Relaxed crystal structures

Zr4MoC5 (R-3m), relaxed in r2SCAN:
{"group": "R-3m", "cell": {"a": 3.277, "c": 40.106}, "sites": [["Zr", "6c", 0, 0, 0.2008], ["Zr", "6c", 0, 0, 0.3974], ["Mo", "3a", 0, 0, 0], ["C", "3b", 0, 0, 0.5], ["C", "6c", 0, 0, 0.0981], ["C", "6c", 0, 0, 0.3036]]}

HfZr3C2 (P-3m1), relaxed in PBEsol:
{"group": "P-3m1", "cell": {"a": 6.56, "c": 5.368}, "sites": [["Hf", "2d", "1/3", "2/3", 0.2285], ["Zr", "6i", 0.1664, 0.8336, 0.7629], ["C", "1a", 0, 0, 0], ["C", "3e", 0.5, 0, 0]]}

HfZr3C2 (R-3m), relaxed in r2SCAN:
{"group": "R-3m", "cell": {"a": 6.647, "c": 16.053}, "sites": [["Hf", "6c", 0, 0, 0.2583], ["Zr", "18h", 0.5012, 0.4988, 0.2544], ["C", "3a", 0, 0, 0], ["C", "9e", 0.5, 0, 0]]}
